Relaxed structures from a DFT study of Br in place of one Ti atom 4.2 Å below the Al-terminated γ-TiAl(110) surface; indices of the four-atom cell

They can include metastable forms, forms that only their symmetry keeps from distorting, and reference structures, such as a clean host or a free molecule. Many lattices were held, and may come from another functional. Learned potentials proposed many of the starting structures, and made any amorphous part.

A slab (30 Al, 1 Br and 23 Ti atoms), relaxed in rev-vdW-DF2 with the first 18 atoms held:
54
Lattice="8.5959 0 0 -2.7507 7.9604 0 0 0 24.7" pbc="T T F"
Al 4.298 0 5.5
Al -0.459 1.327 5.5
Al 3.381 2.654 5.5
Al -1.375 3.98 5.5
Al 2.464 5.307 5.5
Al -2.292 6.634 5.5
Ti 1.92 0.663 6.904
Ti 5.759 1.99 6.904
Ti 1.003 3.317 6.904
Ti 4.842 4.644 6.904
Ti 0.086 5.97 6.904
Ti 3.925 7.297 6.904
Al 4.298 0 8.307
Al -0.459 1.327 8.307
Al 3.381 2.654 8.307
Al -1.375 3.98 8.307
Al 2.464 5.307 8.307
Al -2.292 6.634 8.307
Ti 1.924 0.665 9.725
Ti 5.761 1.99 9.738
Ti 1.002 3.315 9.737
Ti 4.837 4.644 9.734
Ti 0.083 5.971 9.717
Ti 3.927 7.298 9.721
Al 4.291 0.007 11.117
Al -0.445 1.334 11.123
Al 3.37 2.642 11.13
Al -1.368 3.985 11.122
Al 2.448 5.302 11.11
Al -2.283 6.635 11.111
Ti 1.907 0.665 12.54
Ti 5.793 2.003 12.514
Ti 4.795 4.63 12.494
Ti 0.096 5.976 12.5
Ti 3.936 7.304 12.465
Ti 1.003 3.312 12.56
Al 4.289 -0.001 13.911
Al -1.36 3.994 13.91
Al 2.434 5.311 13.901
Al -2.273 6.637 13.902
Al -0.439 1.332 13.962
Al 3.362 2.638 13.955
Ti 4.853 4.654 15.242
Ti 3.962 7.275 15.232
Ti 5.717 1.97 15.306
Ti 1.93 0.666 15.418
Ti 0.072 5.985 15.37
Al 7.136 3.908 16.645
Al 2.532 5.289 16.619
Al 6.249 6.581 16.616
Al 1.631 7.929 16.619
Al 7.74 1.175 16.82
Al 3.775 2.827 16.838
Br 1.481 1.936 17.793

A slab (30 Al, 1 Br and 23 Ti atoms), relaxed in rev-vdW-DF2 with the first 18 atoms held:
54
Lattice="8.5959 0 0 -2.7507 7.9604 0 0 0 24.7" pbc="T T F"
Al 4.298 0 5.5
Al -0.459 1.327 5.5
Al 3.381 2.654 5.5
Al -1.375 3.98 5.5
Al 2.464 5.307 5.5
Al -2.292 6.634 5.5
Ti 1.92 0.663 6.904
Ti 5.759 1.99 6.904
Ti 1.003 3.317 6.904
Ti 4.842 4.644 6.904
Ti 0.086 5.97 6.904
Ti 3.925 7.297 6.904
Al 4.298 0 8.307
Al -0.459 1.327 8.307
Al 3.381 2.654 8.307
Al -1.375 3.98 8.307
Al 2.464 5.307 8.307
Al -2.292 6.634 8.307
Ti 1.971 0.667 9.721
Ti 0.952 3.312 9.722
Ti 4.859 4.649 9.71
Ti 0.086 5.97 9.688
Ti 3.909 7.291 9.709
Ti 5.759 1.99 9.91
Al -0.348 1.304 11.071
Al 3.272 2.675 11.071
Al -1.307 4.068 11.096
Al 2.472 5.313 11.131
Al 6.297 6.625 11.131
Al 1.479 7.871 11.095
Ti 1.861 0.637 12.525
Br 5.76 1.988 12.507
Ti 1.062 3.34 12.525
Ti 4.855 4.531 12.524
Ti 0.087 5.969 12.532
Ti 3.914 7.408 12.524
Al -0.331 1.307 14.007
Al 3.256 2.671 14.007
Al -1.296 4.079 13.992
Al 2.461 5.311 13.954
Al -2.288 6.627 13.954
Al 1.47 7.858 13.991
Ti 5.76 1.988 15.136
Ti 1.971 0.666 15.45
Ti 4.852 4.652 15.367
Ti 3.918 7.285 15.367
Ti 0.953 3.311 15.451
Ti 0.087 5.968 15.498
Al 4.358 0.043 16.7
Al 8.077 1.314 16.689
Al 3.444 2.662 16.688
Al 7.162 3.933 16.701
Al 2.498 5.3 16.705
Al 6.272 6.636 16.705
